Relaxed structures from a DFT study of these cases:
- N on O's site with added H near the interface of amorphous SiO2 on amorphous InGaZnO4 (model 2)
- N on O's site near the interface of amorphous SiO2 on amorphous InGaZnO4 (model 2)

They can include metastable forms and reference structures, such as a clean host or a free molecule. Learned potentials proposed many of the starting structures, and made any amorphous part.

A periodic cell (Ga20HIn20NO149Si35Zn20, charge +2), relaxed in r2SCAN:
246
Lattice="11 0 0 0 11 0 0 0 26.7144" pbc="T T T"
In 10.979 9.015 0.008
O 6.986 1.481 0.141
In 8.403 5.844 0.105
O 3.47 9.028 0.103
Zn 9.022 1.148 0.211
O 7.222 3.983 0.548
Zn 10.725 3.516 0.588
O 6.654 6.927 0.739
Zn 5.868 0.196 0.904
O 6.742 9.491 0.9
O 9.727 10.514 0.957
Ga 2.532 10.483 1.074
Zn 2.655 7.52 1.203
O 9.71 7.752 1.223
Zn 2.374 2.518 1.705
O 3.933 6.205 1.73
O 4.228 0.005 1.767
O 9.569 2.393 1.813
O 1.447 9.137 1.816
O 1.037 4.042 2.001
O 1.627 0.815 2.143
O 9.078 5.315 2.094
In 8.467 9.18 2.195
Zn 10.708 6.564 2.336
Zn 10.578 0.668 2.405
In 7.89 3.432 2.542
In 5.706 6.637 2.601
O 1.475 6.801 2.98
O 3.474 3.248 3.067
In 2.809 5.194 3.194
O 6.62 1.969 3.328
O 7.459 7.613 3.442
Ga 4.585 10.216 3.424
O 8.977 10.738 3.497
Ga 1.69 8.558 3.625
In 0.032 3.506 3.73
O 6.753 5.047 3.665
O 3.592 8.69 3.724
Ga 8.495 5.966 3.818
O 6.375 10.142 3.797
Zn 4.846 2.332 4.027
Zn 1.938 0.768 4.217
Ga 7.431 0.612 4.301
O 0.165 1.554 4.265
O 9.144 4.032 4.375
O 10.051 6.756 4.402
O 3.88 0.563 4.473
O 4.443 6.189 4.489
O 0.99 9.942 4.66
O 1.529 4.573 5.078
Zn 6.91 8.635 5.123
Zn 10.1 10.991 5.134
Ga 5.772 5.111 5.355
Ga 3.76 7.638 5.51
O 8.607 1.263 5.603
O 4.62 3.576 5.646
O 1.862 7.708 5.599
In 0.276 6.308 6.03
O 5.039 8.943 6.03
Ga 2.778 3.506 6.053
O 8.361 9.513 6.082
O 6.702 6.746 6.186
O 6.117 0.971 6.296
O 2.383 1.691 6.265
In 8.993 3.179 6.337
In 4.292 0.018 6.5
O 7.071 4.247 6.47
Ga 1.173 9.403 6.503
O 10.971 10.846 6.938
O 9.626 5.253 7.015
Zn 7.788 0.353 7.212
Zn 6.079 2.711 7.247
O 4.004 6.599 7.184
O 10.841 2.89 7.338
Ga 7.841 5.819 7.333
Ga 0.876 1.384 7.352
O 2.735 9.853 7.369
Zn 5.593 7.709 7.545
O 10.967 8.228 7.478
Ga 9.191 8.862 7.539
O 2.748 3.939 7.847
O 7.993 2.252 8.106
O 1.114 6.06 8.315
Zn 10.995 4.446 8.437
Ga 2.959 5.707 8.357
O 8.511 7.363 8.393
O 4.486 0.615 8.646
O 8.412 10.151 8.711
Zn 3.312 2.319 8.82
O 1.643 1.286 9.032
O 5.339 3.17 9.024
O 7.117 5.457 9.094
O 5.475 8.686 9.127
Ga 0.662 7.69 9.314
In 3.655 9.742 9.27
Ga 8.658 2.75 9.718
O 2.553 7.893 9.8
O 9.512 4.451 9.907
Ga 5.66 4.749 9.923
Ga 8.729 6.236 9.906
Zn 9.858 10.705 9.918
O 3.857 5.463 10.042
O 0.287 9.412 10.038
O 10.02 1.599 10.153
In 7.142 9.16 10.203
In 5.463 1.479 10.36
Ga 0.774 2.033 10.46
O 1.296 3.825 10.602
O 10.525 6.815 10.658
O 3.613 2.383 10.93
O 7.429 2.32 11.06
O 7.905 7.351 11.162
Ga 3.025 4.168 11.349
Ga 3.421 7.199 11.327
O 3.474 10.517 11.251
O 6.159 10.741 11.273
Zn 10.881 4.909 11.413
O 8.785 9.935 11.47
In 1.478 9.975 11.612
O 5.857 4.878 11.747
O 1.064 1.04 11.961
O 5.073 7.869 11.986
O 2.587 5.812 12.313
In 7.707 0.548 12.405
In 9.559 8.2 12.384
Zn 7.081 3.611 12.632
O 2.524 8.335 12.609
In 6.65 6.62 12.724
In 2.748 1.653 12.946
In 4.374 9.627 12.974
O 3.495 3.558 13.121
O 10.611 4.128 13.115
O 8.178 5.147 13.171
O 0.211 9.364 13.281
O 6.255 2.035 13.37
Zn 1.266 7.067 13.471
O 10.383 6.641 13.657
O 7.946 8.058 13.827
O 9.009 0.864 13.857
Si 9.659 5.136 13.914
O 2.496 10.732 13.897
In 3.595 5.259 14.181
O 5.702 10.686 14.198
O 5.408 6.316 14.471
Si 1.11 10.06 14.484
Si 5.784 1.231 14.697
O 1.862 2.551 14.925
O 4.254 1.675 15.14
O 0.182 0.159 15.195
Si 9.546 0.242 15.215
H 1.038 2.144 15.242
O 2.231 6.492 15.172
Si 8.133 8.38 15.418
O 8.301 3.726 15.521
O 4.075 8.312 15.544
N 9.372 4.764 15.634
O 1.489 8.94 15.577
O 8.836 9.82 15.575
Si 5.345 7.308 15.79
O 6.76 1.64 15.926
Si 3.155 2.529 15.95
Si 2.57 7.848 16.033
O 6.628 8.216 16.038
O 3.767 4.069 16.139
O 9.025 7.334 16.262
O 9.318 1.3 16.412
Si 8.126 2.365 16.459
Si 9.154 5.893 16.989
O 4.967 6.282 16.981
O 2.661 1.966 17.329
Si 4.513 4.811 17.458
O 2.571 7.675 17.61
O 7.845 5.434 17.83
O 5.751 3.915 17.903
O 8.055 2.804 18.005
O 10.328 6.068 18.098
O 0.51 0.783 18.364
Si 7.247 4.092 18.531
Si 1.775 1.777 18.671
O 3.473 4.878 18.656
O 1.23 3.195 19.197
Si 2.444 7.95 19.205
O 9.767 9.757 19.268
O 2.862 9.466 19.53
Si 10.699 0.066 19.586
Si 10.686 6.512 19.635
O 0.954 7.512 19.605
O 2.812 1.098 19.705
O 7.269 4.098 20.129
O 3.451 7.043 20.063
Si 3.623 5.455 20.188
O 9.75 1.134 20.362
O 9.549 7.4 20.39
O 10.981 5.137 20.457
Si 2.471 10.715 20.486
Si 1.092 3.964 20.626
Si 9.173 8.965 20.606
O 0.873 10.65 20.64
O 5.074 5.248 20.791
O 2.486 4.694 21.026
O 7.586 9.033 20.968
Si 6.365 4.524 21.413
O 0.832 2.812 21.73
Si 9.271 0.569 21.816
O 9.725 9.959 21.826
O 7.652 0.522 21.912
O 3.154 10.765 21.92
O 5.832 3.234 22.23
Si 7.121 9.995 22.223
O 7.181 5.54 22.33
O 5.528 9.861 22.29
O 9.944 1.471 22.969
Si 4.328 10.66 23.007
Si 0.366 2.234 23.165
O 9.52 4.992 23.403
O 8.761 7.418 23.37
O 4.912 1.088 23.483
Si 5.305 2.641 23.623
Si 8.176 5.908 23.55
O 7.735 9.722 23.708
O 1.325 1.214 24.009
O 3.937 3.367 24.173
O 0.391 3.473 24.185
O 0.877 5.993 24.266
O 3.752 9.884 24.294
Si 8.8 8.689 24.373
Si 10.703 4.887 24.477
O 6.46 2.889 24.748
O 3.173 7.318 24.778
O 10.242 9.207 24.811
O 7.508 5.681 24.974
Si 3.936 8.652 25.317
Si 2.007 6.351 25.367
O 5.528 8.362 25.418
Si 1.181 1.256 25.637
Si 3.441 3.517 25.702
O 8.107 8.217 25.795
O 2.706 4.942 25.905
O 10.193 4.899 26.04
O 10.772 1.832 26.196
O 2.37 2.339 26.238
O 1.498 10.793 26.251
Si 6.361 2.948 26.367
Si 6.671 8.265 26.528
O 1.272 7.134 26.584
O 4.742 3.185 26.666

A periodic cell (Ga20HIn20NO149Si35Zn20), relaxed in r2SCAN:
246
Lattice="11 0 0 0 11 0 0 0 26.7144" pbc="T T T"
In 8.394 5.799 0.094
In 10.996 9.037 0.075
Zn 9.028 1.165 0.235
O 6.99 1.462 0.154
O 3.526 9.057 0.163
O 7.248 3.96 0.537
Zn 10.724 3.527 0.614
O 6.697 6.918 0.75
O 6.793 9.495 0.914
Zn 5.9 0.19 0.987
O 9.743 10.55 0.996
Ga 2.547 10.524 1.11
Zn 2.666 7.564 1.245
O 9.731 7.813 1.305
Zn 2.356 2.551 1.716
O 3.952 6.235 1.696
O 4.232 0.055 1.798
O 9.544 2.416 1.798
O 1.444 9.18 1.821
O 1.02 4.077 2.017
O 9.072 5.331 2.099
O 1.627 0.851 2.164
In 8.483 9.23 2.267
Zn 10.566 0.724 2.445
Zn 10.7 6.559 2.362
In 7.887 3.437 2.58
In 5.713 6.657 2.598
O 1.482 6.832 2.945
O 3.522 3.316 2.976
In 2.826 5.236 3.186
O 6.6 1.992 3.354
O 7.462 7.636 3.459
Ga 4.565 10.253 3.458
O 8.935 10.813 3.54
O 6.744 5.061 3.642
Ga 1.633 8.586 3.64
O 3.54 8.743 3.708
In 0.046 3.596 3.782
Ga 8.484 5.982 3.839
O 6.364 10.181 3.761
Zn 4.814 2.381 4.013
Zn 1.918 0.826 4.261
O 0.155 1.629 4.252
Ga 7.359 0.662 4.425
O 9.138 4.069 4.404
O 4.428 6.243 4.425
O 10.057 6.738 4.432
O 3.862 0.612 4.491
O 0.921 10.006 4.621
Zn 10.082 0.083 5.145
O 1.53 4.632 5.072
Zn 6.881 8.674 5.113
Ga 5.726 5.127 5.326
Ga 3.716 7.702 5.461
O 1.794 7.767 5.546
O 8.627 1.336 5.644
O 4.566 3.627 5.594
O 5.029 8.997 5.97
Ga 2.759 3.599 6.109
In 0.246 6.325 6.112
O 6.647 6.72 6.121
O 8.303 9.561 6.1
O 6.171 0.953 6.231
O 2.353 1.782 6.258
In 9.026 3.24 6.403
O 7.036 4.215 6.409
In 4.303 0.055 6.506
Ga 1.086 9.466 6.463
O 10.972 10.951 6.927
O 3.975 6.668 7.049
O 9.548 5.306 7.133
Zn 7.857 0.375 7.279
Zn 6.141 2.674 7.261
Ga 7.726 5.783 7.322
O 2.689 9.866 7.263
Ga 0.877 1.471 7.386
O 10.882 3.011 7.397
O 10.865 8.295 7.432
Zn 5.576 7.736 7.49
Ga 9.052 8.826 7.571
O 2.799 4.08 7.875
O 8.036 2.26 8.115
O 1.083 6.086 8.18
Ga 2.976 5.903 8.356
O 8.186 7.401 8.361
O 4.429 0.592 8.588
Zn 10.994 4.496 8.646
Zn 3.342 2.464 8.834
O 8.38 10.117 8.78
O 5.396 3.043 9
O 1.661 1.409 9.051
O 7.166 5.244 9.07
O 5.421 8.715 9.06
Ga 0.659 7.782 9.22
In 3.546 9.692 9.167
O 2.576 7.743 9.605
Ga 8.592 2.674 9.793
O 4.117 5.686 9.837
Ga 8.704 6.156 9.806
Ga 5.642 4.619 9.926
O 0.504 9.541 10.003
Zn 9.849 10.557 10.011
O 9.481 4.36 10.124
O 9.959 1.494 10.152
O 10.326 7.025 10.222
In 7.069 8.919 10.266
In 5.269 1.319 10.435
Ga 0.697 1.986 10.478
O 3.645 2.587 10.82
O 1.043 3.805 10.799
O 7.339 2.117 11.068
Ga 3.688 7.067 11.141
O 3.505 10.567 11.069
O 7.889 7.101 11.182
O 6.112 10.581 11.316
O 8.749 9.707 11.509
Ga 2.756 3.933 11.598
In 1.577 10.039 11.711
O 5.872 4.69 11.761
Zn 10.578 4.713 11.829
O 5.317 7.799 11.845
O 0.906 1.031 12.012
O 2.956 5.688 12.244
In 9.65 7.91 12.274
In 7.673 0.387 12.401
O 2.75 8.29 12.368
Zn 6.935 3.337 12.674
In 4.501 9.604 12.698
In 6.729 6.35 12.772
O 10.836 6.291 12.805
Zn 1.503 7.016 13.22
O 8.2 4.677 13.315
O 0.286 9.053 13.266
O 6.128 1.779 13.426
O 2.682 3.378 13.362
O 9.048 0.816 13.759
In 1.422 1.722 13.844
O 10.525 3.553 13.757
O 2.296 10.637 13.844
O 8.195 7.51 13.867
In 3.522 5.033 14.244
O 5.519 10.458 14.239
H 0.186 4.051 14.278
O 5.312 6.178 14.405
Si 1.05 9.824 14.497
Si 9.125 4.218 14.631
Si 5.571 0.992 14.745
O 0.104 0.01 15.073
Si 9.464 0.056 15.098
O 2.199 6.423 15.09
O 4.109 1.557 15.215
O 8.143 3.056 15.248
O 8.817 9.595 15.194
Si 8.161 8.136 15.374
O 4.005 8.207 15.565
O 1.665 2.522 15.667
Si 5.294 7.23 15.683
O 6.575 8.158 15.748
O 1.421 8.835 15.696
N 9.832 5.125 15.763
O 6.536 1.216 16.04
Si 2.52 7.713 16.044
Si 3.168 2.453 16.17
O 3.896 3.999 16.174
O 9.116 0.879 16.427
Si 7.929 1.97 16.425
O 8.866 7.444 16.625
O 5.072 6.251 16.951
Si 9.38 5.952 17.096
Si 4.65 4.781 17.451
O 2.545 7.539 17.634
O 3.139 1.979 17.691
O 8.02 2.593 17.908
O 5.913 3.938 17.891
O 8.165 5.281 18.008
O 10.523 6.276 18.229
O 0.732 0.827 18.44
Si 7.42 3.96 18.516
O 3.616 4.866 18.661
Si 2.002 1.81 18.826
Si 2.578 7.946 19.204
O 1.399 3.229 19.294
O 9.857 9.818 19.301
O 2.985 9.491 19.454
Si 10.844 0.093 19.599
Si 10.852 6.603 19.764
O 1.15 7.567 19.825
O 2.888 1.112 19.992
O 3.672 7.081 20.005
O 7.372 3.87 20.132
Si 3.802 5.488 20.158
O 9.918 1.182 20.39
O 9.719 7.483 20.541
Si 2.556 10.628 20.537
O 0.129 5.196 20.554
Si 1.26 4.043 20.689
O 5.266 5.26 20.723
Si 9.296 9.036 20.656
O 0.959 10.544 20.654
O 7.702 9.097 21.008
O 2.663 4.785 21.053
Si 6.497 4.455 21.364
Si 9.387 0.643 21.834
O 0.999 2.909 21.817
O 7.765 0.586 21.949
O 9.822 10.036 21.884
O 3.198 10.491 21.985
O 5.857 3.26 22.246
O 7.342 5.473 22.263
Si 7.243 10.053 22.265
O 5.654 9.906 22.358
O 10.035 1.574 22.979
Si 4.392 10.633 23.039
Si 0.469 2.304 23.207
O 4.851 1.132 23.407
O 9.619 5.004 23.422
O 8.793 7.419 23.385
Si 8.251 5.888 23.529
Si 5.301 2.659 23.616
O 7.844 9.761 23.753
O 1.388 1.241 24.04
O 3.953 3.403 24.192
O 0.488 3.511 24.267
O 0.936 6.038 24.293
Si 8.867 8.677 24.403
O 3.874 9.938 24.394
Si 10.778 4.923 24.518
O 6.46 2.841 24.751
O 3.218 7.367 24.817
O 7.545 5.641 24.933
O 10.311 9.169 24.854
Si 2.055 6.396 25.405
Si 3.998 8.678 25.384
O 5.582 8.345 25.457
Si 1.214 1.281 25.666
Si 3.466 3.548 25.724
O 8.161 8.186 25.813
O 2.749 4.98 25.931
O 10.233 4.938 26.068
O 10.794 1.843 26.211
O 2.389 2.378 26.264
O 1.541 10.821 26.271
Si 6.373 2.923 26.371
O 1.302 7.166 26.61
Si 6.732 8.264 26.557
O 4.767 3.198 26.674

A periodic cell (Ga20HIn20NO149Si35Zn20, charge +2), relaxed in r2SCAN:
246
Lattice="11 0 0 0 11 0 0 0 26.7144" pbc="T T T"
In 8.365 5.832 0.101
In 10.99 9.04 0.074
O 3.477 9.071 0.114
Zn 9.012 1.19 0.237
O 6.982 1.496 0.179
Zn 10.709 3.552 0.61
O 7.214 3.993 0.577
O 6.629 6.932 0.746
Zn 5.867 0.203 0.932
O 6.754 9.507 0.917
O 9.726 10.57 1.025
Ga 2.537 10.512 1.105
Zn 2.661 7.559 1.222
O 9.713 7.832 1.304
Zn 2.342 2.537 1.708
O 3.922 6.225 1.721
O 4.225 0.038 1.794
O 9.554 2.427 1.83
O 1.453 9.166 1.836
O 1.022 4.064 2.017
O 9.07 5.35 2.099
O 1.621 0.835 2.192
In 8.437 9.221 2.259
Zn 10.688 6.584 2.364
Zn 10.549 0.711 2.465
In 7.876 3.442 2.579
In 5.691 6.644 2.607
O 3.464 3.272 3.037
O 1.463 6.824 2.97
In 2.794 5.216 3.185
O 6.606 1.994 3.383
Ga 4.583 10.226 3.44
O 7.447 7.627 3.453
O 8.959 10.801 3.539
Ga 1.669 8.571 3.648
O 6.742 5.056 3.654
O 3.575 8.711 3.725
In 0.027 3.555 3.76
Ga 8.482 5.984 3.836
O 6.382 10.165 3.788
Zn 4.811 2.354 4.009
O 0.133 1.579 4.244
Zn 1.928 0.815 4.285
Ga 7.353 0.658 4.438
O 9.134 4.059 4.4
O 10.042 6.753 4.44
O 3.882 0.572 4.5
O 4.422 6.196 4.466
O 0.942 9.975 4.651
O 1.519 4.606 5.069
Zn 6.911 8.647 5.124
Zn 10.072 10.989 5.168
Ga 5.742 5.098 5.336
Ga 3.744 7.647 5.503
O 4.592 3.577 5.623
O 1.84 7.735 5.575
O 8.648 1.294 5.654
O 5.054 8.943 6
Ga 2.761 3.556 6.074
In 0.274 6.307 6.073
O 6.682 6.721 6.129
O 8.368 9.539 6.072
O 6.2 0.932 6.244
O 2.31 1.747 6.208
In 9.01 3.223 6.382
O 7.049 4.216 6.434
Ga 1.133 9.435 6.486
In 4.349 10.983 6.494
O 10.972 10.907 6.936
O 9.583 5.294 7.094
O 4.016 6.609 7.141
Zn 6.122 2.672 7.248
Zn 7.874 0.39 7.302
Ga 7.787 5.807 7.308
O 2.725 9.838 7.297
Ga 0.853 1.456 7.366
O 10.857 2.985 7.363
Zn 5.617 7.7 7.516
O 10.922 8.266 7.452
Ga 9.129 8.841 7.553
O 2.791 3.992 7.855
O 8.046 2.27 8.146
O 1.096 6.057 8.196
Ga 2.958 5.791 8.37
O 8.316 7.404 8.375
O 4.465 0.559 8.569
Zn 10.935 4.499 8.56
Zn 3.337 2.35 8.796
O 8.444 10.14 8.758
O 1.62 1.397 9.029
O 5.376 3.042 9.002
O 7.169 5.33 9.046
O 5.497 8.714 9.065
Ga 0.693 7.737 9.239
In 3.607 9.65 9.185
O 2.627 7.702 9.651
Ga 8.643 2.699 9.819
Ga 8.741 6.188 9.844
Ga 5.692 4.635 9.854
O 3.922 5.408 10
O 0.526 9.507 9.977
Zn 9.935 10.624 9.958
O 9.53 4.398 10.095
O 10.019 1.545 10.238
In 7.156 8.995 10.236
O 10.435 6.943 10.344
In 5.336 1.29 10.393
Ga 0.779 2.065 10.51
O 3.567 2.378 10.825
O 1.222 3.853 10.882
O 7.346 2.162 11.073
O 3.557 10.532 11.089
Ga 3.56 7.101 11.247
O 7.921 7.183 11.186
Ga 3.094 4.129 11.354
O 6.185 10.588 11.351
O 8.839 9.79 11.48
O 5.937 4.793 11.655
Zn 10.826 4.921 11.748
In 1.577 10.05 11.678
O 5.237 7.769 11.845
O 1.114 1.09 12.008
O 2.742 5.768 12.313
In 9.668 8.022 12.31
In 7.778 0.46 12.392
O 2.711 8.347 12.444
Zn 6.699 3.376 12.668
In 4.528 9.582 12.742
In 6.699 6.43 12.761
O 3.818 3.501 13.026
O 10.75 6.372 12.984
In 2.655 1.759 13.19
O 0.331 9.215 13.293
Zn 1.439 7.135 13.374
O 6.208 1.738 13.463
O 10.277 3.609 13.516
O 7.949 4.72 13.48
O 8.16 7.61 13.841
O 2.47 10.697 13.819
O 9.028 0.817 13.881
H 0.063 3.314 14.013
In 3.517 5.113 14.237
O 5.524 10.444 14.305
O 5.332 6.274 14.431
Si 9.073 4.184 14.515
Si 1.151 10.005 14.505
Si 5.619 0.979 14.781
O 1.934 2.94 14.823
O 2.234 6.498 15.148
O 0.18 0.078 15.184
Si 9.56 0.06 15.178
O 4.119 1.584 15.154
O 8.934 9.576 15.275
O 8.306 3.082 15.439
Si 8.206 8.162 15.368
O 1.554 8.946 15.646
O 4.095 8.248 15.693
N 9.793 4.976 15.831
Si 5.358 7.24 15.765
Si 3.067 2.605 15.906
O 6.674 8.131 15.895
O 6.545 1.272 16.084
Si 2.58 7.798 16.093
O 3.917 4.033 16.167
O 9.12 0.814 16.532
Si 7.968 1.919 16.534
O 9.03 7.325 16.474
O 5.137 6.221 17.004
Si 9.35 5.914 17.188
O 2.541 2.045 17.278
Si 4.644 4.765 17.475
O 2.497 7.581 17.673
O 5.869 3.87 17.947
O 8.101 5.204 17.94
O 8.01 2.545 18.013
O 10.464 6.194 18.313
O 0.458 0.836 18.387
Si 1.736 1.823 18.649
Si 7.362 3.905 18.576
O 3.571 4.841 18.648
O 1.229 3.231 19.254
Si 2.526 7.942 19.257
O 9.776 9.768 19.356
O 2.956 9.47 19.527
Si 10.709 0.088 19.621
O 2.81 1.112 19.632
O 1.079 7.57 19.848
Si 10.81 6.579 19.856
O 3.587 7.028 20.043
O 7.37 3.915 20.181
Si 3.741 5.435 20.163
O 9.783 1.156 20.429
Si 2.515 10.737 20.441
O 0.091 5.177 20.635
O 9.651 7.444 20.594
O 0.919 10.642 20.619
Si 1.192 3.983 20.692
O 5.21 5.214 20.721
Si 9.231 9.002 20.722
O 2.618 4.683 21.033
O 7.639 9.059 21.062
Si 6.448 4.462 21.407
O 0.944 2.825 21.795
Si 9.307 0.614 21.887
O 9.779 10.012 21.928
O 3.2 10.825 21.88
O 7.688 0.554 22.001
O 5.838 3.239 22.27
O 7.263 5.507 22.299
O 5.556 9.894 22.337
Si 7.148 10.027 22.295
O 9.977 1.545 23.019
Si 4.327 10.686 23.009
Si 0.418 2.27 23.211
O 9.558 4.997 23.427
O 8.779 7.422 23.416
O 4.896 1.104 23.534
Si 8.205 5.9 23.551
Si 5.299 2.654 23.658
O 7.745 9.732 23.784
O 1.347 1.226 24.058
O 3.934 3.389 24.209
O 0.446 3.505 24.241
O 0.892 6.03 24.296
O 3.723 9.886 24.275
Si 8.809 8.686 24.425
Si 10.732 4.913 24.508
O 6.455 2.894 24.784
O 3.197 7.329 24.82
O 10.239 9.223 24.884
O 7.499 5.659 24.957
Si 3.94 8.685 25.327
Si 2.018 6.378 25.403
O 5.539 8.418 25.433
Si 1.176 1.279 25.678
Si 3.438 3.539 25.736
O 8.116 8.181 25.838
O 2.7 4.961 25.944
O 10.193 4.936 26.064
O 10.764 1.859 26.226
O 2.366 2.36 26.282
O 1.483 10.82 26.301
Si 6.351 2.957 26.398
O 1.275 7.165 26.612
Si 6.67 8.279 26.55
O 4.737 3.2 26.701

A periodic cell (Ga20HIn20NO149Si35Zn20, charge +3, net moment 1 μB), relaxed in r2SCAN:
246
Lattice="11 0 0 0 11 0 0 0 26.7144" pbc="T T T"
In 8.352 5.728 0.031
In 0.04 9.046 0.095
Zn 9.024 1.186 0.219
O 6.993 1.44 0.187
O 3.558 9.057 0.183
Zn 10.739 3.534 0.588
O 7.241 3.93 0.553
O 6.713 6.891 0.758
Zn 5.876 0.133 0.921
O 6.826 9.476 0.912
Ga 2.577 10.516 1.119
O 9.776 10.606 1.079
Zn 2.683 7.565 1.244
O 9.778 7.923 1.392
Zn 2.351 2.55 1.691
O 3.952 6.217 1.694
O 4.244 0.067 1.819
O 9.562 2.424 1.806
O 1.474 9.188 1.84
O 1.032 4.072 2.002
O 9.092 5.366 2.067
O 1.633 0.848 2.211
Zn 10.709 6.566 2.341
In 8.449 9.239 2.321
Zn 10.556 0.748 2.486
In 7.893 3.438 2.582
In 5.718 6.64 2.586
O 1.486 6.838 2.941
O 3.45 3.269 3.046
In 2.82 5.23 3.169
O 6.619 2.022 3.423
O 7.46 7.635 3.47
Ga 4.596 10.241 3.465
O 6.765 5.062 3.634
Ga 1.636 8.588 3.649
O 8.97 10.859 3.559
O 3.552 8.743 3.722
In 0.059 3.609 3.766
Ga 8.499 5.99 3.818
O 6.409 10.18 3.769
Zn 4.81 2.367 4.009
O 0.12 1.605 4.202
Zn 1.934 0.844 4.317
O 9.151 4.051 4.387
O 4.436 6.216 4.418
O 10.068 6.726 4.432
O 3.891 0.588 4.523
Ga 7.34 0.681 4.48
O 0.901 10.008 4.642
O 1.526 4.639 5.064
Zn 6.912 8.645 5.139
Zn 10.076 10.984 5.187
Ga 5.746 5.123 5.316
Ga 3.729 7.68 5.446
O 1.804 7.77 5.546
O 4.597 3.598 5.623
O 8.68 1.294 5.703
O 5.061 8.972 5.964
Ga 2.764 3.607 6.081
In 0.251 6.32 6.115
O 6.655 6.717 6.132
O 8.386 9.542 6.065
O 6.228 0.929 6.224
O 2.27 1.809 6.178
In 9.035 3.258 6.395
O 7.06 4.213 6.389
Ga 1.115 9.445 6.481
In 4.372 10.984 6.51
O 10.987 10.942 6.937
O 3.974 6.646 7.034
O 9.561 5.295 7.125
Zn 6.11 2.691 7.194
Zn 7.887 0.379 7.334
Ga 7.749 5.788 7.319
O 2.712 9.879 7.264
Ga 0.871 1.478 7.39
O 10.84 2.987 7.443
Zn 5.564 7.703 7.502
O 10.891 8.291 7.457
Ga 9.077 8.817 7.578
O 2.805 4.061 7.856
O 7.961 2.276 8.126
O 1.077 6.068 8.184
Ga 2.965 5.9 8.346
O 8.237 7.383 8.37
O 4.441 0.618 8.564
Zn 0.003 4.486 8.672
Zn 3.374 2.465 8.814
O 8.374 10.106 8.771
O 1.7 1.433 9.038
O 5.395 3.056 8.958
O 5.426 8.743 9.029
O 7.174 5.237 9.053
Ga 0.664 7.777 9.241
In 3.54 9.694 9.175
O 2.578 7.739 9.567
Ga 8.588 2.672 9.809
O 4.107 5.685 9.828
Ga 8.718 6.14 9.819
Ga 5.643 4.646 9.9
O 0.482 9.539 10.018
Zn 9.822 10.553 10.037
O 9.97 1.489 10.075
O 9.476 4.351 10.149
O 10.368 6.984 10.29
In 7.037 8.912 10.288
In 5.28 1.28 10.436
Ga 0.692 1.989 10.457
O 3.735 2.661 10.772
O 1.063 3.81 10.763
O 7.336 2.096 11.075
Ga 3.666 7.075 11.126
O 3.497 10.597 11.05
O 7.881 7.093 11.171
O 6.087 10.566 11.315
O 8.725 9.71 11.52
Ga 2.761 3.942 11.59
O 5.902 4.716 11.726
In 1.561 10.088 11.71
O 5.282 7.841 11.834
Zn 10.619 4.668 11.868
O 0.895 1.073 12.016
O 2.945 5.691 12.243
In 9.657 7.912 12.252
O 2.705 8.273 12.305
In 7.599 0.34 12.47
Zn 6.898 3.35 12.63
In 6.65 6.396 12.74
In 4.397 9.63 12.759
O 10.767 6.243 12.935
Zn 1.472 7.029 13.183
O 2.678 3.354 13.335
O 0.288 9.039 13.262
O 6.126 1.824 13.439
O 10.423 3.382 13.542
O 8.104 4.641 13.512
In 1.079 1.988 13.83
O 8.14 7.525 13.794
O 2.381 10.546 13.776
O 8.924 0.716 13.893
O 5.612 10.473 14.185
In 3.469 5.018 14.261
O 5.281 6.169 14.391
Si 9.232 3.982 14.47
Si 1.107 9.834 14.459
Si 5.59 1 14.743
O 0.139 0.042 14.988
O 2.127 6.418 15.111
O 4.127 1.504 15.237
Si 9.501 10.94 15.157
Si 8.142 8.066 15.314
O 8.985 9.425 15.298
O 8.492 3.03 15.536
H 0.044 5.256 15.48
O 4.003 8.174 15.555
O 1.652 2.569 15.662
N 10.066 5.044 15.704
Si 5.289 7.195 15.687
O 1.423 8.858 15.693
O 6.591 8.118 15.776
O 6.606 1.233 15.996
Si 2.507 7.723 16.048
Si 3.158 2.412 16.147
O 3.909 3.961 16.155
O 8.855 7.122 16.413
O 9.149 0.688 16.532
Si 8.012 1.825 16.526
O 5.099 6.203 16.946
Si 9.421 5.848 17.191
Si 4.67 4.726 17.438
O 2.534 7.528 17.631
O 3.11 1.935 17.665
O 5.949 3.885 17.859
O 8.299 4.967 17.888
O 7.968 2.362 18.04
O 10.549 6.255 18.239
O 0.713 0.796 18.441
Si 7.408 3.776 18.552
O 3.644 4.811 18.649
Si 1.991 1.773 18.82
Si 2.601 7.933 19.208
O 1.391 3.201 19.281
O 9.851 9.777 19.321
O 3.008 9.47 19.463
Si 10.841 0.056 19.612
Si 10.886 6.585 19.82
O 1.168 7.549 19.828
O 2.883 1.089 19.987
O 3.689 7.042 19.977
O 7.392 3.852 20.149
Si 3.818 5.452 20.143
O 9.922 1.143 20.41
O 0.143 5.159 20.55
O 9.719 7.446 20.541
Si 2.563 10.607 20.545
O 0.966 10.501 20.65
Si 1.28 4 20.688
O 5.286 5.233 20.7
Si 9.299 9.008 20.687
O 2.678 4.753 21.038
O 7.709 9.054 21.044
Si 6.513 4.463 21.378
O 1.015 2.878 21.821
Si 9.398 0.609 21.859
O 9.836 10 21.913
O 7.777 0.549 21.981
O 3.194 10.477 21.998
O 7.382 5.514 22.212
O 5.889 3.285 22.285
Si 7.24 10.022 22.29
O 5.651 9.884 22.375
O 10.052 1.547 22.997
Si 4.393 10.626 23.044
Si 0.482 2.281 23.213
O 4.851 1.132 23.39
O 9.631 4.977 23.406
O 8.874 7.405 23.414
Si 8.278 5.886 23.5
Si 5.304 2.65 23.627
O 7.83 9.717 23.785
O 1.403 1.224 24.059
O 3.957 3.392 24.213
O 0.504 3.495 24.273
O 0.94 6.035 24.305
Si 8.884 8.666 24.426
O 3.889 9.945 24.418
Si 10.788 4.908 24.503
O 6.454 2.805 24.779
O 3.224 7.364 24.847
O 7.521 5.615 24.877
O 10.295 9.234 24.912
Si 2.057 6.39 25.417
Si 4.019 8.675 25.391
O 5.602 8.338 25.471
Si 1.214 1.272 25.675
Si 3.465 3.543 25.738
O 8.197 8.122 25.835
O 2.743 4.972 25.954
O 10.224 4.928 26.054
O 10.791 1.83 26.224
O 2.382 2.372 26.294
O 1.538 10.82 26.311
Si 6.357 2.892 26.389
O 1.301 7.166 26.628
Si 6.759 8.234 26.559
O 4.756 3.179 26.707
